Relaxed crystal structures

InGa3Te4 (I422), relaxed in r2SCAN+rVV10:
{"group": "I422", "cell": {"a": 8.28, "c": 6.713}, "sites": [["In", "2a", 0, 0, 0], ["Ga", "2b", 0, 0, 0.5], ["Ga", "4c", 0, 0.5, 0], ["Te", "8j", 0.1746, 0.6746, 0.25]]}

InGa3Te4 (I422), relaxed in PBEsol:
{"group": "I422", "cell": {"a": 8.116, "c": 6.644}, "sites": [["In", "2a", 0, 0, 0], ["Ga", "2b", 0, 0, 0.5], ["Ga", "4c", 0, 0.5, 0], ["Te", "8j", 0.1805, 0.6805, 0.25]]}

CsGa3Te4 (P2/m), relaxed in r2SCAN+rVV10:
{"group": "P2/m", "cell": {"a": 12.945, "b": 4.152, "c": 10.544, "beta": 94.96}, "sites": [["Cs", "2n", 0.3294, 0.5, 0.3885], ["Ga", "2m", 0.1857, 0, 1.0111], ["Ga", "2m", 0.0825, 0, 0.8053], ["Ga", "2n", 0.3299, 0.5, 0.7706], ["Te", "2m", 0.1168, 0, 0.234], ["Te", "2n", 0.3226, 0.5, 0.0175], ["Te", "2n", 0.1391, 0.5, 0.6605], ["Te", "2m", 0.4324, 0, 0.694]]}

RbGa3Te4 (P2/m), relaxed in r2SCAN+rVV10:
{"group": "P2/m", "cell": {"a": 12.66, "b": 4.145, "c": 10.322, "beta": 96.29}, "sites": [["Rb", "2n", 0.3308, 0.5, 0.3893], ["Ga", "2m", 0.1883, 0, 0.0094], ["Ga", "2m", 0.0799, 0, 0.7979], ["Ga", "2n", 0.332, 0.5, 0.7654], ["Te", "2m", 0.125, 0, 0.2391], ["Te", "2n", 0.3285, 0.5, 0.0177], ["Te", "2n", 0.1356, 0.5, 0.65], ["Te", "2m", 0.4349, 0, 0.6851]]}

CsGa3Te4 (Pbam), relaxed in r2SCAN+rVV10:
{"group": "Pbam", "cell": {"a": 25.244, "b": 10.508, "c": 4.159}, "sites": [["Cs", "4h", 0.1785, 0.3421, 0.5], ["Ga", "4g", 0.0912, 0.9832, 0], ["Ga", "4g", 0.038, 0.7872, 0], ["Ga", "4h", 0.1635, 0.7212, 0.5], ["Te", "4g", 0.064, 0.2204, 0], ["Te", "4h", 0.1605, 0.9701, 0.5], ["Te", "4h", 0.0661, 0.634, 0.5], ["Te", "4g", 0.2182, 0.6396, 0]]}

Ga3SnTe4 (C2/m), relaxed in r2SCAN+rVV10:
{"group": "C2/m", "cell": {"a": 28.7, "b": 4.135, "c": 8.672, "beta": 91.18}, "sites": [["Sn", "4i", 0.2334, 0, 0.2617], ["Ga", "4i", 0.012, 0, 0.8655], ["Ga", "4i", 0.6263, 0, 0.9934], ["Ga", "4i", 0.6025, 0, 0.2565], ["Te", "4i", 0.5635, 0, 0.7664], ["Te", "4i", 0.0534, 0, 0.3583], ["Te", "4i", 0.1832, 0, 0.9496], ["Te", "4i", 0.6802, 0, 0.4263]]}

PbGa3Te4 (C2/m), relaxed in r2SCAN+rVV10:
{"group": "C2/m", "cell": {"a": 28.665, "b": 4.167, "c": 8.65, "beta": 91.29}, "sites": [["Pb", "4i", 0.2365, 0, 0.2623], ["Ga", "4i", 0.0115, 0, 0.865], ["Ga", "4i", 0.6262, 0, 0.9921], ["Ga", "4i", 0.6039, 0, 0.2583], ["Te", "4i", 0.5625, 0, 0.7665], ["Te", "4i", 0.0546, 0, 0.3577], ["Te", "4i", 0.1822, 0, 0.9417], ["Te", "4i", 0.6805, 0, 0.4342]]}

RbGa3Te4 (Pbam), relaxed in r2SCAN+rVV10:
{"group": "Pbam", "cell": {"a": 24.862, "b": 10.224, "c": 4.154}, "sites": [["Rb", "4h", 0.1817, 0.327, 0.5], ["Ga", "4g", 0.0907, 0.9768, 0], ["Ga", "4g", 0.0354, 0.777, 0], ["Ga", "4h", 0.1628, 0.7044, 0.5], ["Te", "4g", 0.0684, 0.2239, 0], ["Te", "4h", 0.1608, 0.9598, 0.5], ["Te", "4h", 0.0636, 0.619, 0.5], ["Te", "4g", 0.2184, 0.6199, 0]]}

RbGa3Te4 (Cm), relaxed in r2SCAN+rVV10:
{"group": "Cm", "cell": {"a": 14.958, "b": 4.155, "c": 11.109, "beta": 127.68}, "sites": [["Rb", "2a", 0.9734, 0, 0.4561], ["Ga", "2a", 0.0887, 0, 0.1556], ["Ga", "2a", 0.9287, 0, 0.8854], ["Ga", "2a", 0.6773, 0, 0.9327], ["Te", "2a", 0.4547, 0, 0.7512], ["Te", "2a", 0.2563, 0, 0.1215], ["Te", "2a", 0.6396, 0, 0.3317], ["Te", "2a", 0.7127, 0, 0.7369]]}
